Relaxed structures: amorphous Fe58B20Co14Ni8

A learned potential made each cell by melting and quenching, and DFT then relaxed it at 0 K.

A cell of the glass, with its volume free (20 B, 14 Co, 58 Fe and 8 Ni atoms), relaxed in r2SCAN:
100
Lattice="10.1385 0 0 0 10.1385 0 0 0 10.1385" pbc="T T T"
Fe 1.324 3.395 0.043
Fe 8.606 9.332 0.223
Co 8.99 4.44 0.592
Fe 0.787 5.851 0.62
Fe 1.13 8.305 0.703
Fe 9.138 2.022 0.756
Fe 5.449 6.685 0.938
Fe 3.821 9.123 0.882
B 2.042 0.018 1.009
Ni 5.458 0.9 1.042
Fe 4.571 3.054 0.997
Co 3.186 4.998 1.01
Co 6.427 8.879 1.094
B 6.917 2.543 1.158
Fe 8.204 6.856 1.269
Fe 6.846 4.664 1.607
Fe 1.253 1.759 1.792
B 0.205 3.643 1.909
Fe 7.537 0.743 2.069
Fe 9.959 9.934 2.06
Fe 3.56 1.052 2.208
Co 2.871 7.173 2.345
Ni 0.123 7.456 2.631
Co 1.593 5.086 2.776
Fe 8.306 3.024 2.88
Fe 4.794 5.163 2.87
Co 8.054 8.801 2.941
Fe 5.793 2.796 2.981
Fe 9.351 5.22 3.042
Fe 3.188 3.355 3.074
Co 6.5 7.023 3.136
Fe 5.042 9.069 3.074
Fe 2.11 9.434 3.12
B 0.618 0.813 3.56
B 4.471 7.055 3.622
B 2.16 1.629 3.663
Ni 0.553 2.933 3.79
Fe 6.319 0.831 4.111
Fe 7.033 4.925 4.071
Fe 8.846 1.052 4.186
Fe 1.451 7.156 4.514
Fe 10.01 9.089 4.509
Fe 8.562 7.005 4.571
Fe 3.854 1.054 4.69
Co 3.262 5.631 4.739
Co 4.995 3.797 4.896
Ni 3.57 8.285 4.887
Fe 0.686 4.948 5.146
Co 7.277 2.863 5.234
B 5.11 9.553 5.165
Co 7.275 9.106 5.275
Fe 1.364 0.94 5.41
Fe 2.503 3.249 5.363
Fe 5.51 6.396 5.481
B 7.56 0.907 5.848
Fe 8.562 4.952 5.986
Fe 9.848 2.787 6.123
B 9.04 8.539 6.273
Fe 5.582 0.941 6.51
B 4.178 2.623 6.487
Fe 10.127 6.803 6.517
Co 1.269 8.78 6.457
Fe 9.339 0.414 6.595
B 2.943 1.499 6.599
B 2.235 5.067 6.595
B 5.791 3.076 6.68
Ni 5.461 8.511 6.808
Fe 7.57 7.169 6.916
Fe 3.388 9.73 6.877
Co 4.215 4.688 6.969
Fe 3.042 7.088 7.002
Fe 6.655 4.741 7.449
Fe 7.546 2.121 7.511
B 8.601 3.926 7.745
Fe 0.457 4.651 7.722
Fe 1.25 0.909 7.784
Fe 2.371 3.047 7.793
Ni 7.407 9.661 7.767
Fe 5.268 6.591 8.216
Fe 9.725 8.741 8.297
B 4.115 8.346 8.357
Fe 4.991 2.496 8.557
Fe 9.711 2.524 8.635
Co 1.081 6.977 8.601
B 9.001 0.575 8.695
Fe 2.635 5.21 8.742
Fe 8.807 5.836 8.724
Fe 5.137 0.016 8.858
Fe 2.279 9.135 8.918
Ni 7.223 7.629 9.264
Fe 7.229 3.58 9.488
B 3.344 3.446 9.582
Fe 5.028 4.787 9.575
Fe 7.199 1.179 9.656
Fe 3.062 1.326 9.745
B 5.256 8.192 9.663
B 6.929 5.684 9.778
Ni 0.561 0.501 9.912
Fe 3.279 7.082 9.91
B 9.553 7.433 9.879

A cell of the glass, with its volume free (20 B, 14 Co, 58 Fe and 8 Ni atoms), relaxed in r2SCAN:
100
Lattice="10.1299 0 0 0 10.1299 0 0 0 10.1299" pbc="T T T"
B 8.795 8.889 0.158
Co 9.324 3.479 0.252
Fe 2.17 0.007 0.502
B 3.766 3.04 0.45
Fe 5.741 3.731 0.517
Fe 5.336 6.118 0.63
B 10.127 10.103 0.582
Fe 4.643 0.981 0.728
Fe 6.667 9.354 0.723
B 3.304 6.785 0.925
Ni 0.468 8.187 1.024
Fe 4.375 8.543 0.959
Ni 9.718 5.746 1.081
Fe 3.416 4.759 1.454
Fe 10.104 1.831 1.562
Co 7.389 2.043 1.58
Co 2.317 2.256 1.554
Fe 7.474 4.974 1.63
B 2.378 8.196 1.662
Fe 8.498 7.537 2.041
Fe 8.683 9.955 2.23
Fe 4.785 2.713 2.346
Ni 1.078 4.114 2.279
Co 1.682 6.291 2.322
Fe 1.036 0.023 2.626
Ni 6.255 7.191 2.61
Fe 5.72 0.478 2.855
B 7.045 9.009 2.919
Fe 9.103 3.713 2.968
Fe 5.342 4.864 3.027
Fe 3.822 6.903 3.033
Fe 3.531 9.313 3.038
Fe 3.165 1.401 3.431
B 8.798 1.62 3.361
Fe 7.001 2.963 3.739
Co 9.872 5.964 3.743
Fe 1.41 8.145 3.73
Fe 0.854 2.17 3.916
Fe 3.054 4.124 3.879
Fe 7.503 5.664 4.09
Fe 8.35 8.111 4.337
Fe 5.74 8.598 4.515
Ni 7.418 0.465 4.556
B 4.309 0.165 4.705
Fe 9.766 10.124 4.701
Fe 4.966 2.229 4.782
B 5.949 4.201 4.989
B 9.078 4.536 5.007
Fe 1.96 6.22 4.995
Fe 2.011 0.072 5.093
Fe 5.123 6.186 5.105
B 0.061 7.467 5.103
Fe 8.881 2.509 5.308
Ni 0.867 4.066 5.37
Fe 3.529 8.311 5.379
Co 2.753 2.323 5.621
B 2.67 4.575 6.102
Ni 7.131 7.047 6.095
B 7.193 9.079 6.08
Fe 6.679 2.363 6.311
Co 9.55 6.022 6.32
Fe 5.57 0.199 6.392
Co 4.604 4.158 6.448
Fe 7.484 4.636 6.4
Fe 0.56 1.749 6.618
Fe 1.389 8.055 6.643
B 0.433 9.875 6.639
Fe 9.112 8.343 6.685
Co 3.585 6.306 6.854
Fe 8.443 0.505 6.972
Fe 5.324 8.12 7.148
Co 4.388 1.938 7.383
B 3.3 8.351 7.506
Fe 2.397 0.265 7.6
Co 2.185 3.269 7.612
Fe 10.051 4.002 7.676
Fe 1.571 5.718 7.79
B 8.022 6.683 7.796
Fe 8.36 2.584 8.023
Ni 6.017 6.045 8.121
Fe 6.132 3.673 8.308
Fe 7.394 8.869 8.411
Fe 0.02 9.509 8.655
Fe 6.354 1.215 8.783
Fe 3.833 4.592 8.937
Fe 9.721 7.119 8.905
Fe 4.491 9.656 8.852
Fe 8.093 4.96 9.02
Co 3.933 7.026 9.034
Fe 2.026 8.261 9.139
Fe 0.565 1.685 9.151
Co 2.946 1.729 9.288
B 4.75 2.532 9.26
B 0.056 5.122 9.365
B 5.691 7.907 9.39
B 7.469 2.945 9.843
Fe 8.429 0.872 9.881
Fe 1.574 3.785 9.948
Fe 7.509 7.036 10.047
Co 1.7 6.128 10.093

A cell of the glass, with its volume free (20 B, 14 Co, 58 Fe and 8 Ni atoms), relaxed in r2SCAN:
100
Lattice="10.1065 0 0 0 10.1065 0 0 0 10.1065" pbc="T T T"
Fe 3.367 0.798 0.028
Fe 9.763 8.638 0.046
Fe 2.095 8.448 0.235
Fe 0.809 0.783 0.302
B 7.698 2.316 0.331
Fe 0.386 3.383 0.257
Fe 6.39 3.87 0.267
Co 4.197 7.131 0.322
B 7.659 5.581 0.548
Fe 5.73 1.331 0.629
B 2.161 2.4 0.702
B 9.174 1.702 0.82
Fe 9.659 5.667 0.779
Fe 7.603 7.685 0.928
Fe 4.36 3.244 1.35
B 3.739 5.285 1.281
Co 1.941 6.15 1.29
Fe 5.812 5.79 1.575
Fe 8.426 3.776 1.654
B 5.573 7.895 1.678
Fe 3.955 9.311 1.877
Ni 6.654 9.533 2.042
Fe 2.182 3.982 2.135
Ni 9.095 9.815 2.096
Fe 0.183 7.527 2.197
Fe 0.412 2.11 2.341
B 2.305 7.822 2.282
Fe 1.44 9.688 2.316
Fe 2.882 1.599 2.444
Fe 7.786 1.681 2.541
Co 7.993 6.006 2.651
Fe 4.072 6.985 2.807
Ni 0.147 4.74 2.919
Fe 5.44 1.218 3.014
Ni 6.301 3.744 2.959
B 8.39 8.106 3.034
Fe 4.105 4.796 3.446
B 6.079 5.726 3.658
B 9.407 0.865 3.803
Co 5.336 8.683 3.915
Co 3.548 0.103 4.013
Fe 2.017 5.915 4.137
Ni 1.289 0.953 4.347
Ni 9.488 2.813 4.349
Fe 2.206 8.315 4.301
Fe 9.734 6.637 4.37
Fe 9.897 9.006 4.383
Fe 7.603 9.815 4.359
Fe 4.179 2.677 4.473
Co 1.848 3.44 4.593
Fe 8.036 4.631 4.635
Fe 7.357 7.137 4.664
Co 6.981 2.267 4.783
B 0.165 4.656 4.975
Co 5.739 4.473 5.343
Fe 4.719 6.658 5.272
Fe 5.513 0.611 5.379
B 3.46 4.644 5.473
B 0.74 7.521 5.837
Fe 9.474 1.052 5.986
Ni 4.036 8.981 6.015
Fe 3.204 1.06 6.125
B 1.323 1.875 6.081
Fe 6.325 8.55 6.256
Fe 8.799 8.295 6.45
Fe 1.572 5.308 6.511
Fe 1.258 9.537 6.456
Fe 9.28 5.829 6.598
Fe 2.743 7.241 6.555
Fe 0.031 3.417 6.693
Co 7.751 3.358 6.726
Fe 5.308 2.632 6.752
Fe 7.396 0.622 6.946
Fe 6.886 6.052 6.947
Fe 2.782 3.225 6.994
Fe 4.31 5.128 7.453
Co 5.277 0.236 7.949
Fe 4.879 7.546 7.939
Fe 0.743 7.677 7.944
B 3.561 1.421 8.065
Fe 1.448 1.465 8.124
Fe 9.405 9.928 8.132
B 6.174 4.223 8.151
Fe 3.101 9.306 8.247
B 1.17 3.495 8.382
Co 7.215 8.562 8.468
Fe 6.794 2.226 8.642
Co 9.197 2.092 8.659
Ni 0.486 5.253 8.668
Fe 8.666 6.799 8.842
B 1.145 9.557 8.802
Fe 8.286 4.378 8.888
Fe 2.707 6.383 8.86
Fe 4.505 2.928 9.026
Co 6.263 6.095 9.23
Co 2.601 4.136 9.701
B 4.551 5.051 9.813
B 0.795 6.857 9.857
Fe 7.855 0.206 10.003
Fe 5.445 9.06 9.958

A cell of the glass, with its volume free (20 B, 14 Co, 58 Fe and 8 Ni atoms), relaxed in r2SCAN:
100
Lattice="10.1083 0 0 0 10.1083 0 0 0 10.1083" pbc="T T T"
Fe 0.211 1.253 0.135
Fe 8.89 6.242 0.058
Co 8.124 2.345 0.198
Fe 6.034 3.401 0.306
Fe 8.08 10.033 0.294
Fe 3.666 3.286 0.415
B 0.597 5.105 0.462
Fe 2.067 9.541 0.484
Fe 7.046 7.808 0.565
Fe 4.928 6.287 0.792
Fe 4.634 8.886 0.914
Fe 2.598 5.356 0.966
Fe 1.256 3.123 1.054
B 9.025 8.15 1.243
B 3.077 7.539 1.316
B 10.065 9.606 1.261
Fe 6.162 0.956 1.376
Fe 0.932 7.236 1.363
Fe 9.113 4.101 1.507
Co 7.011 5.32 1.522
Fe 3.486 1.037 1.713
Fe 8.834 1.251 2.233
Fe 1.091 0.769 2.612
Ni 7.117 3.028 2.575
Fe 4.785 4.608 2.579
Co 0.882 5.065 2.686
Ni 2.526 8.906 2.737
Fe 7.521 8.964 2.739
Co 2.764 3.037 2.772
Fe 8.701 6.639 2.786
Fe 5.752 7.265 2.825
Ni 3.225 6.593 3.013
Co 9.957 8.747 3.058
Fe 4.964 9.748 3.137
Fe 4.972 2.346 3.367
Co 7.005 0.843 3.823
Fe 0.54 2.776 3.908
Ni 8.797 4.245 3.939
Co 3.013 0.835 4.146
Ni 6.705 5.192 4.081
B 8.424 2.295 4.171
Fe 1.17 6.958 4.177
Fe 2.599 4.728 4.425
B 7.201 7.066 4.411
Co 9.499 0.68 4.578
B 2.336 2.616 4.783
B 4.924 4.214 4.768
B 0.416 4.834 4.764
Fe 3.575 8.438 4.803
Ni 1.271 9.347 4.848
Fe 4.783 6.286 4.863
Fe 6.048 8.626 5.049
Fe 8.443 8.636 5.073
Fe 6.723 2.99 5.2
Fe 5.2 0.75 5.297
Co 8.96 6.245 5.28
B 2.796 6.568 5.64
B 0.166 7.832 5.744
Fe 4.012 2.671 5.858
B 7.825 4.627 5.902
Fe 1.152 1.328 6.087
Fe 7.666 0.929 6.216
Fe 9.274 3.034 6.153
Fe 1.467 3.624 6.389
Fe 3.207 0.095 6.455
Fe 0.933 5.869 6.514
Fe 3.539 4.821 6.598
Co 5.912 4.816 6.619
Co 6.842 6.965 6.647
Ni 9.828 9.599 6.788
Fe 1.906 8.118 6.924
Fe 4.307 7.34 7
Fe 5.578 9.481 7.229
B 4.789 1.274 7.385
Fe 9.303 7.441 7.482
Fe 8.569 5.315 7.719
B 2.599 6.209 7.719
Fe 7.488 3.24 7.885
Co 2.92 2.135 8.016
B 0.816 2.419 8.003
Fe 5.051 3.184 8.141
Fe 7.695 9.151 8.146
Fe 9.127 1.266 8.174
Fe 1.408 0.358 8.325
B 7.619 7.121 8.622
Fe 3.642 9.378 8.609
Co 6.649 1.211 8.692
Fe 1.999 4.334 8.757
Fe 4.257 5.292 8.836
Co 5.593 7.7 8.86
B 1.625 8.489 8.894
Fe 0.877 6.469 8.974
Fe 9.816 3.774 9.087
Ni 6.566 5.488 9.063
Fe 9.848 8.8 9.444
Fe 3.107 7.273 9.452
Fe 4.509 1.175 9.635
B 5.996 9.587 9.56
B 7.936 4.341 9.813
B 2.358 1.537 9.973
